Relaxed point defects in MgTa2N3 (P63/mcm)

Each is one defect in a periodic cell, named by the atoms that it adds and removes. Nearby atoms may have rearranged, and its site needn't be the most stable one. Unless it was free, the lattice is the bulk crystal's, which may come from another functional.

One interstitial Fe atom (FeMg16N48Ta32, charge -1, atomic moments summing to 1 μB), loosely relaxed in r2SCAN:
97
Lattice="10.4149 0 0 5.2074 9.0196 0 0 0 10.4452" pbc="T T T"
Mg 7.728 1.536 0.012
Mg 5.237 3.046 0.003
Mg 10.452 2.971 0.026
Ta 7.828 4.465 0.009
Ta 13.026 4.565 0.007
Mg 5.242 6.034 0.017
Mg 10.429 5.981 0.002
Mg 12.929 7.484 0.007
Ta 10.412 9.018 0.036
Fe 1.538 0.065 0.37
N 3.476 0.002 1.224
N 8.613 0.006 1.349
N 6.051 1.495 1.263
N 8.674 3.006 1.255
N 3.492 3.069 1.269
N 6.11 4.512 1.256
N 11.319 4.513 1.261
N 8.689 5.963 1.262
N 13.88 6.015 1.259
N 11.258 7.523 1.256
N 11.271 1.57 1.388
N 6.056 7.484 1.354
Ta 6.923 0 2.646
Ta 4.328 1.528 2.623
Ta 6.933 3 2.627
Ta 4.356 4.523 2.627
Ta 9.56 4.503 2.627
Ta 6.941 6.022 2.638
Ta 12.139 6.031 2.624
Ta 9.535 7.5 2.624
Ta 14.747 7.507 2.648
Ta 1.722 0.003 2.72
Ta 9.534 1.527 2.656
Ta 12.153 3.014 2.651
N 3.5 0.003 3.993
N 8.657 0 4.002
N 6.054 1.49 3.986
N 11.274 1.52 4.034
N 3.476 3.031 3.992
N 8.669 3.02 3.994
N 6.095 4.506 3.985
N 11.3 4.522 3.989
N 8.679 5.99 3.986
N 13.874 6 3.986
N 6.067 7.5 4.027
N 11.26 7.528 3.988
Ta 5.201 -0.001 5.232
Ta 10.405 0.001 5.195
Mg 2.607 1.507 5.237
Mg 7.806 1.509 5.226
Mg 5.215 3.009 5.224
Mg 10.414 3.009 5.242
Ta 2.606 4.503 5.219
Ta 7.812 4.515 5.214
Mg 5.205 6.009 5.235
Mg 10.421 6.007 5.226
Mg 7.817 7.51 5.232
Mg 13.016 7.508 5.225
N 6.933 9.014 6.446
N 4.366 1.506 6.455
N 9.555 1.491 6.463
N 1.752 3.023 6.471
N 6.957 3.025 6.466
N 4.326 4.504 6.466
N 9.533 4.504 6.471
N 6.956 5.989 6.458
N 12.16 5.988 6.464
N 4.345 7.517 6.459
N 9.575 7.51 6.457
N 12.132 9.015 6.464
Ta 0.895 1.494 7.81
Ta 6.091 1.513 7.823
Ta 3.493 2.999 7.814
Ta 8.689 2.999 7.824
Ta 6.072 4.507 7.828
Ta 11.28 4.501 7.834
Ta 3.478 6.003 7.818
Ta 8.695 6.006 7.812
Ta 6.104 7.501 7.797
Ta 11.297 7.495 7.826
Ta 8.708 9.011 7.788
Ta 13.861 9.013 7.776
N 7.041 8.986 9.007
N 14.714 7.461 9.136
N 4.402 1.492 9.177
N 9.497 1.534 9.155
N 6.955 3.021 9.195
N 12.167 3.046 9.191
N 4.327 4.514 9.192
N 9.536 4.494 9.198
N 6.954 5.969 9.188
N 12.153 5.999 9.2
N 9.598 7.525 9.177
N 12.121 9.016 9.187
Ta 15.185 9 10.317
Mg 2.814 1.766 10.367
Mg 7.962 7.298 10.364

One interstitial Fe atom (FeMg16N48Ta32, charge +1, atomic moments summing to 2.7 μB), loosely relaxed in r2SCAN:
97
Lattice="10.4149 0 0 5.2074 9.0196 0 0 0 10.4452" pbc="T T T"
Mg 7.733 1.512 0.005
Mg 5.233 3.042 0.009
Mg 10.449 2.991 0.014
Ta 7.821 4.417 0.009
Ta 13.033 4.602 0.003
Mg 5.242 6.031 0.013
Mg 10.442 5.975 0.01
Mg 12.94 7.507 0.004
Ta 10.396 9.018 0.036
Fe 1.817 0.001 0.31
N 8.618 0 1.307
N 0.868 1.49 1.32
N 6.045 1.493 1.269
N 8.674 2.995 1.255
N 3.494 3.087 1.284
N 6.109 4.51 1.264
N 11.319 4.51 1.265
N 8.701 5.932 1.29
N 13.879 6.022 1.26
N 6.072 7.531 1.32
N 11.254 7.525 1.262
N 8.712 9.018 1.31
Ta 4.334 1.538 2.638
Ta 9.534 1.523 2.631
Ta 1.732 2.998 2.637
Ta 6.933 2.993 2.627
Ta 4.36 4.522 2.628
Ta 9.566 4.495 2.629
Ta 6.939 6.024 2.636
Ta 12.135 6.03 2.624
Ta 9.545 7.484 2.641
Ta 14.742 7.499 2.633
Ta 12.142 9.018 2.637
Ta 6.954 9.017 2.729
N 3.503 0 4.004
N 6.059 1.485 3.983
N 11.261 1.503 4.007
N 3.469 3.032 3.989
N 8.667 3.015 3.985
N 6.097 4.505 3.978
N 11.304 4.513 3.977
N 8.675 5.982 3.986
N 13.872 6.001 3.979
N 6.056 7.511 4.011
N 11.268 7.531 3.987
N 13.888 9.018 3.982
Ta 5.199 0.001 5.237
Mg 2.603 1.514 5.234
Mg 7.805 1.504 5.226
Mg 5.21 3.01 5.228
Mg 10.41 3.01 5.229
Ta 7.809 4.505 5.223
Ta 13.017 4.514 5.218
Mg 5.201 6.009 5.229
Mg 10.417 6.009 5.228
Mg 7.812 7.504 5.235
Mg 13.012 7.515 5.226
Ta 15.61 9.018 5.224
N 1.708 0 6.444
N 6.917 0 6.477
N 4.353 1.496 6.463
N 9.543 1.493 6.464
N 6.95 3.022 6.471
N 12.16 3.036 6.463
N 4.317 4.514 6.469
N 9.526 4.506 6.47
N 6.95 5.985 6.458
N 12.158 5.998 6.467
N 9.563 7.524 6.466
N 14.752 7.531 6.469
Ta 3.476 0.001 7.801
Ta 8.645 0.001 7.805
Ta 6.074 1.515 7.829
Ta 11.289 1.528 7.79
Ta 3.482 3.007 7.812
Ta 8.685 2.996 7.828
Ta 6.061 4.508 7.827
Ta 11.27 4.513 7.827
Ta 8.685 6.011 7.809
Ta 13.888 6.02 7.825
Ta 6.087 7.487 7.793
Ta 11.284 7.503 7.832
N 1.706 0.001 8.981
N 6.896 0.002 9.195
N 4.378 1.497 9.187
N 9.514 1.517 9.178
N 6.945 3.013 9.194
N 12.149 3.073 9.173
N 4.319 4.523 9.193
N 9.524 4.498 9.194
N 6.941 5.949 9.178
N 12.15 6.01 9.197
N 9.585 7.525 9.182
N 14.72 7.504 9.174
Ta 10.085 -0.001 10.376
Mg 2.79 1.868 10.365
Mg 8.002 7.152 10.367

One interstitial Co atom (CoMg16N48Ta32, charge +3), loosely relaxed in r2SCAN:
97
Lattice="10.4149 0 0 5.2074 9.0196 0 0 0 10.4452" pbc="T T T"
Mg 2.619 1.467 0.043
Mg 10.419 6.007 0.001
Mg 13.004 7.519 0.002
N 8.802 8.807 0.987
N 8.668 0.014 1.246
N 6.096 1.52 1.24
N 11.171 1.488 1.242
N 3.5 3.119 1.23
N 8.683 3.055 1.23
N 6.122 4.558 1.237
N 13.842 6.007 1.236
N 5.97 7.522 1.211
N 11.328 4.487 1.259
N 8.668 5.972 1.263
N 11.279 7.547 1.276
Ta 7.007 0.025 2.61
Co 3.256 0.4 2.612
Ta 9.446 1.584 2.609
Ta 4.586 1.943 2.61
Ta 1.741 2.975 2.614
Ta 7.016 3.081 2.612
Ta 9.58 4.503 2.609
Ta 4.376 4.626 2.611
Ta 6.922 6.037 2.608
Ta 12.147 6.021 2.609
Ta 9.573 7.377 2.612
Ta 14.63 7.475 2.613
Ta 6.48 8.965 2.611
N 11.28 7.542 3.947
N 8.667 0.009 3.972
N 6.098 1.515 3.981
N 11.17 1.488 3.981
N 3.494 3.118 3.99
N 8.68 3.055 3.991
N 11.327 4.486 3.957
N 6.123 4.555 3.984
N 8.67 5.969 3.959
N 13.843 6.005 3.987
N 5.97 7.524 4.013
N 8.802 8.802 4.231
Mg 2.616 1.467 5.178
Mg 7.805 1.515 5.223
Mg 10.412 3.013 5.228
Ta 7.807 4.513 5.242
Mg 5.189 6.016 5.233
Mg 10.419 6.004 5.221
Mg 13.004 7.518 5.218
Ta 10.37 0.003 5.329
Mg 5.229 3.031 5.264
Ta 13.015 4.513 5.276
Mg 7.771 7.468 5.268
Ta 10.417 8.994 5.321
N 1.704 0.003 6.482
N 6.966 0 6.5
N 4.355 1.492 6.479
N 9.539 1.508 6.479
N 1.757 3.009 6.473
N 6.965 3.03 6.478
N 4.323 4.516 6.482
N 9.533 4.517 6.478
N 6.948 5.995 6.48
N 12.156 5.999 6.471
N 9.588 7.507 6.507
N 14.743 7.523 6.489
Ta 8.667 0.003 7.834
Ta 0.887 1.524 7.831
Ta 6.105 1.523 7.834
Ta 3.49 2.977 7.834
Ta 8.694 3.004 7.832
Ta 6.065 4.519 7.832
Ta 11.269 4.508 7.834
Ta 3.479 6.018 7.833
Ta 8.697 6.022 7.832
Ta 6.089 7.489 7.835
Ta 11.32 7.483 7.831
Ta 8.672 9.018 7.831
N 1.704 0.005 9.185
N 6.966 0.003 9.165
N 4.357 1.495 9.188
N 9.544 1.505 9.184
N 1.755 3.014 9.191
N 6.964 3.034 9.184
N 4.324 4.515 9.184
N 9.535 4.516 9.186
N 6.95 5.993 9.184
N 12.16 6.002 9.195
N 9.587 7.508 9.156
N 14.749 7.522 9.174
Ta 10.37 0.003 10.338
Ta 10.416 8.993 10.341
Mg 7.805 1.516 10.443
Mg 5.229 3.032 10.403
Mg 10.415 3.011 10.437
Ta 7.812 4.509 10.423
Ta 13.015 4.513 10.395
Mg 5.192 6.015 10.433
Mg 7.772 7.468 10.398

One interstitial Co atom (CoMg16N48Ta32, charge +1), loosely relaxed in r2SCAN:
97
Lattice="10.4149 0 0 5.2074 9.0196 0 0 0 10.4452" pbc="T T T"
Mg 7.743 1.522 0.005
Mg 5.228 3.034 0.004
Mg 10.445 2.996 0.02
Ta 13.031 4.566 0
Mg 5.236 6.027 0.019
Mg 10.435 5.984 0.004
Mg 12.952 7.497 0.002
Ta 10.409 9.015 0.032
Co 1.699 0.01 0.457
N 3.509 0.006 1.278
N 8.652 0.001 1.3
N 6.052 1.493 1.271
N 8.667 3.014 1.255
N 3.478 3.059 1.266
N 6.107 4.507 1.266
N 11.315 4.514 1.269
N 8.685 5.962 1.276
N 13.873 6.008 1.266
N 11.264 7.526 1.26
N 11.263 1.514 1.369
N 6.059 7.504 1.362
Ta 4.335 1.536 2.628
Ta 9.536 1.546 2.632
Ta 6.931 2.991 2.624
Ta 12.132 2.991 2.638
Ta 4.36 4.502 2.622
Ta 9.563 4.506 2.625
Ta 6.933 6.022 2.633
Ta 12.13 6.034 2.622
Ta 4.322 7.476 2.632
Ta 9.548 7.485 2.631
Ta 12.164 9.017 2.628
Ta 6.965 9.005 2.753
N 6.062 1.48 3.971
N 11.255 1.505 4.021
N 3.47 3.023 3.982
N 8.663 3.024 3.981
N 6.094 4.499 3.972
N 11.302 4.515 3.973
N 8.677 5.987 3.979
N 13.867 5.99 3.973
N 6.048 7.501 4.023
N 11.272 7.533 3.977
N 8.722 9.017 4.003
N 13.897 9.016 3.976
Ta 5.197 0 5.243
Mg 2.605 1.513 5.238
Mg 7.804 1.505 5.22
Mg 5.212 3.008 5.223
Mg 10.409 3.011 5.234
Ta 2.602 4.506 5.221
Ta 7.81 4.51 5.228
Mg 5.201 6.006 5.232
Mg 10.419 6.01 5.223
Mg 7.813 7.504 5.237
Mg 13.011 7.512 5.221
Ta 15.602 9.018 5.233
N 1.711 -0.001 6.455
N 4.359 1.501 6.458
N 9.541 1.496 6.464
N 6.951 3.026 6.468
N 12.161 3.033 6.466
N 4.32 4.512 6.466
N 9.528 4.509 6.467
N 6.952 5.989 6.462
N 12.16 5.993 6.464
N 9.568 7.519 6.462
N 14.751 7.53 6.469
N 12.13 9.018 6.47
Ta 3.473 0.001 7.801
Ta 8.646 0.002 7.795
Ta 0.881 1.518 7.805
Ta 6.081 1.52 7.824
Ta 3.487 3.005 7.81
Ta 8.686 3 7.823
Ta 6.064 4.513 7.826
Ta 11.271 4.514 7.827
Ta 8.688 6.015 7.808
Ta 13.888 6.019 7.821
Ta 6.095 7.5 7.807
Ta 11.292 7.501 7.827
N 6.964 9.016 9.038
N 6.905 0.005 9.188
N 4.393 1.489 9.178
N 9.513 1.532 9.17
N 6.948 3.023 9.193
N 12.15 3.065 9.177
N 4.32 4.522 9.192
N 9.527 4.505 9.193
N 6.942 5.962 9.182
N 12.155 6.002 9.196
N 9.594 7.536 9.175
N 14.72 7.493 9.166
Ta 10.096 0.002 10.328
Mg 2.774 1.776 10.325
Mg 7.973 7.249 10.337
Ta 7.822 4.45 10.441

One interstitial Co atom (CoMg16N48Ta32, charge -1), loosely relaxed in r2SCAN:
97
Lattice="10.4149 0 0 5.2074 9.0196 0 0 0 10.4452" pbc="T T T"
Mg 7.752 1.514 0.005
Mg 5.227 3.033 0.002
Mg 10.445 2.99 0.019
Ta 7.82 4.446 0.014
Ta 13.027 4.575 0.013
Mg 5.238 6.028 0.015
Mg 10.433 5.985 0.002
Mg 12.958 7.504 0.004
Ta 10.407 9.018 0.037
Co 1.717 0.012 0.454
N 6.054 1.491 1.26
N 11.258 1.548 1.349
N 8.674 3 1.25
N 3.482 3.06 1.261
N 6.103 4.506 1.257
N 11.312 4.514 1.258
N 8.687 5.957 1.264
N 13.881 6.015 1.258
N 6.044 7.475 1.341
N 11.261 7.524 1.255
N 8.725 9.014 1.266
N 13.847 9.018 1.298
Ta 4.328 1.527 2.626
Ta 9.537 1.52 2.641
Ta 6.932 2.995 2.624
Ta 12.144 3.009 2.64
Ta 4.351 4.515 2.625
Ta 9.556 4.503 2.625
Ta 6.933 6.018 2.635
Ta 12.137 6.03 2.621
Ta 4.333 7.504 2.639
Ta 9.537 7.495 2.632
Ta 12.139 9.018 2.635
Ta 1.727 0.002 2.738
N 3.501 0.002 4.005
N 8.66 0 3.991
N 6.056 1.487 3.984
N 11.263 1.52 4.028
N 3.471 3.029 3.99
N 8.666 3.015 3.99
N 6.092 4.501 3.983
N 11.299 4.52 3.983
N 8.675 5.988 3.986
N 13.871 6 3.984
N 6.057 7.498 4.029
N 11.264 7.53 3.988
Ta 5.196 0.001 5.234
Ta 10.398 0 5.204
Mg 2.603 1.511 5.235
Mg 7.803 1.506 5.226
Mg 5.212 3.008 5.225
Mg 10.407 3.011 5.237
Ta 2.602 4.507 5.217
Ta 7.808 4.513 5.212
Mg 5.2 6.009 5.236
Mg 10.418 6.01 5.226
Mg 7.812 7.508 5.236
Mg 13.012 7.513 5.225
N 6.925 9.018 6.449
N 4.359 1.503 6.458
N 9.543 1.493 6.462
N 6.953 3.025 6.469
N 12.162 3.032 6.463
N 4.323 4.51 6.468
N 9.528 4.507 6.469
N 6.952 5.989 6.458
N 12.159 5.996 6.465
N 9.568 7.517 6.462
N 14.751 7.523 6.464
N 12.131 9.018 6.469
Ta 8.657 -0.001 7.794
Ta 0.884 1.508 7.798
Ta 6.086 1.513 7.826
Ta 3.487 3.005 7.81
Ta 8.688 2.998 7.827
Ta 6.069 4.508 7.827
Ta 11.275 4.51 7.829
Ta 3.477 6.015 7.824
Ta 8.687 6.009 7.808
Ta 6.094 7.505 7.802
Ta 11.294 7.501 7.828
Ta 8.682 9.018 7.799
N 1.763 0.004 9.031
N 6.913 -0.001 9.187
N 4.39 1.492 9.179
N 9.519 1.524 9.171
N 6.952 3.015 9.196
N 12.153 3.066 9.175
N 4.322 4.517 9.192
N 9.53 4.5 9.194
N 6.943 5.958 9.181
N 12.155 6.006 9.201
N 9.593 7.53 9.175
N 14.725 7.493 9.165
Mg 2.764 1.782 10.326
Mg 7.967 7.245 10.334
Ta 15.33 9.017 10.347

One interstitial Co atom (CoMg16N48Ta32, atomic moments summing to 0.9 μB), loosely relaxed in r2SCAN:
97
Lattice="10.4149 0 0 5.2074 9.0196 0 0 0 10.4452" pbc="T T T"
Ta 5.209 0 0.037
Mg 7.738 1.524 0.006
Mg 5.23 3.037 0.004
Mg 10.441 2.997 0.016
Ta 7.821 4.448 0.016
Ta 13.028 4.575 0.014
Mg 5.237 6.025 0.015
Mg 10.434 5.983 0.004
Mg 12.944 7.494 0.005
Co 1.696 0.028 0.415
N 3.515 0.001 1.259
N 6.051 1.493 1.262
N 11.248 1.533 1.336
N 8.675 3 1.251
N 3.488 3.068 1.268
N 6.107 4.51 1.256
N 11.316 4.51 1.258
N 8.691 5.955 1.269
N 13.88 6.015 1.257
N 6.051 7.498 1.329
N 11.257 7.524 1.256
N 13.831 9.019 1.294
Ta 6.927 0 2.635
Ta 4.328 1.526 2.627
Ta 9.534 1.518 2.642
Ta 6.932 2.999 2.623
Ta 12.149 3.007 2.641
Ta 4.356 4.523 2.625
Ta 9.561 4.501 2.626
Ta 6.943 6.019 2.635
Ta 12.138 6.029 2.621
Ta 9.536 7.5 2.63
Ta 14.743 7.51 2.641
Ta 6.944 9.016 2.751
N 3.499 0.002 4.007
N 6.056 1.487 3.983
N 11.266 1.512 4.024
N 3.472 3.031 3.988
N 8.667 3.018 3.99
N 6.096 4.507 3.981
N 11.302 4.517 3.984
N 8.675 5.985 3.987
N 13.872 5.999 3.982
N 6.059 7.505 4.021
N 11.263 7.529 3.986
N 13.877 9.017 3.99
Ta 5.199 -0.001 5.236
Ta 10.4 0.001 5.213
Mg 2.606 1.514 5.24
Mg 7.804 1.506 5.223
Mg 5.212 3.01 5.224
Mg 10.411 3.009 5.234
Ta 7.811 4.509 5.217
Ta 13.016 4.508 5.214
Mg 5.203 6.009 5.232
Mg 10.418 6.008 5.226
Mg 7.813 7.503 5.239
Mg 13.01 7.51 5.224
N 4.361 1.504 6.461
N 9.549 1.493 6.464
N 1.748 3.029 6.471
N 6.955 3.025 6.468
N 4.321 4.511 6.469
N 9.528 4.504 6.47
N 6.951 5.989 6.464
N 12.159 5.992 6.466
N 9.569 7.516 6.463
N 14.755 7.525 6.464
N 6.921 9.017 6.453
N 12.13 9.018 6.469
Ta 0.878 1.503 7.812
Ta 6.088 1.515 7.825
Ta 3.488 3.007 7.813
Ta 8.685 3.003 7.826
Ta 6.067 4.507 7.828
Ta 11.275 4.506 7.83
Ta 3.475 6.01 7.824
Ta 8.692 6.006 7.811
Ta 6.088 7.503 7.804
Ta 11.294 7.499 7.828
Ta 8.695 9.015 7.794
Ta 13.856 9.017 7.792
N 6.998 8.997 9.032
N 4.394 1.492 9.178
N 9.507 1.526 9.169
N 6.952 3.021 9.197
N 12.156 3.058 9.181
N 4.322 4.518 9.193
N 9.527 4.498 9.196
N 6.945 5.962 9.183
N 12.152 6 9.2
N 9.595 7.53 9.177
N 14.713 7.49 9.165
N 12.119 9.018 9.188
Mg 2.792 1.797 10.339
Mg 7.977 7.242 10.346
Ta 15.267 9.017 10.334

One interstitial Co atom (CoMg16N48Ta32, charge +2, atomic moments summing to 0.9 μB), loosely relaxed in r2SCAN:
97
Lattice="10.4149 0 0 5.2074 9.0196 0 0 0 10.4452" pbc="T T T"
Mg 7.73 1.531 0.006
Mg 5.235 3.042 0.005
Mg 10.442 2.996 0.021
Ta 13.03 4.574 0
Mg 5.235 6.026 0.014
Mg 10.433 5.981 0.004
Mg 12.936 7.49 0.003
Ta 10.414 9.014 0.023
Co 1.688 0.051 0.407
N 3.506 0.006 1.271
N 8.633 0.001 1.304
N 6.047 1.493 1.274
N 8.665 3.013 1.26
N 3.486 3.075 1.278
N 6.111 4.515 1.268
N 11.318 4.511 1.273
N 8.684 5.958 1.278
N 13.872 6.011 1.268
N 6.049 7.533 1.344
N 11.256 7.527 1.264
N 11.25 1.501 1.372
Ta 4.331 1.541 2.629
Ta 9.522 1.54 2.64
Ta 1.723 2.98 2.639
Ta 6.925 2.987 2.625
Ta 4.373 4.51 2.625
Ta 9.573 4.503 2.624
Ta 6.935 6.04 2.633
Ta 12.127 6.037 2.623
Ta 9.539 7.477 2.629
Ta 14.732 7.481 2.636
Ta 12.162 9.017 2.632
Ta 6.982 9.017 2.752
N 6.058 1.48 3.97
N 11.257 1.498 4.015
N 3.469 3.028 3.981
N 8.663 3.025 3.978
N 6.1 4.505 3.97
N 11.306 4.51 3.97
N 8.675 5.983 3.976
N 13.867 5.988 3.971
N 6.053 7.512 4.015
N 11.267 7.532 3.975
N 8.724 9.017 4
N 13.896 9.016 3.979
Ta 5.201 0.001 5.245
Mg 2.607 1.512 5.241
Mg 7.804 1.507 5.222
Mg 5.212 3.009 5.221
Mg 10.41 3.008 5.233
Ta 7.809 4.51 5.23
Ta 13.016 4.507 5.222
Mg 5.203 6.007 5.231
Mg 10.419 6.008 5.223
Mg 7.817 7.503 5.237
Mg 13.009 7.51 5.221
Ta 15.607 9.016 5.235
N 4.361 1.502 6.458
N 9.551 1.493 6.468
N 1.747 3.025 6.474
N 6.954 3.026 6.468
N 4.318 4.511 6.467
N 9.529 4.506 6.469
N 6.953 5.989 6.462
N 12.161 5.989 6.465
N 9.571 7.516 6.459
N 14.753 7.53 6.468
N 6.919 9.015 6.461
N 12.13 9.018 6.47
Ta 8.643 0.002 7.794
Ta 0.878 1.51 7.817
Ta 6.085 1.52 7.822
Ta 3.488 3.002 7.812
Ta 8.687 2.998 7.823
Ta 6.061 4.514 7.826
Ta 11.272 4.505 7.829
Ta 3.474 6.015 7.821
Ta 8.696 6.014 7.81
Ta 6.088 7.492 7.807
Ta 11.293 7.498 7.827
Ta 8.694 9.014 7.795
N 7.001 8.975 9.038
N 6.905 0.003 9.186
N 4.399 1.491 9.176
N 9.504 1.529 9.171
N 6.948 3.026 9.189
N 12.155 3.059 9.183
N 4.319 4.522 9.191
N 9.527 4.501 9.192
N 6.945 5.964 9.181
N 12.152 5.999 9.193
N 9.596 7.532 9.176
N 14.71 7.487 9.162
Mg 2.81 1.805 10.344
Mg 7.974 7.253 10.348
Ta 15.249 9.012 10.324
Ta 7.822 4.453 10.441
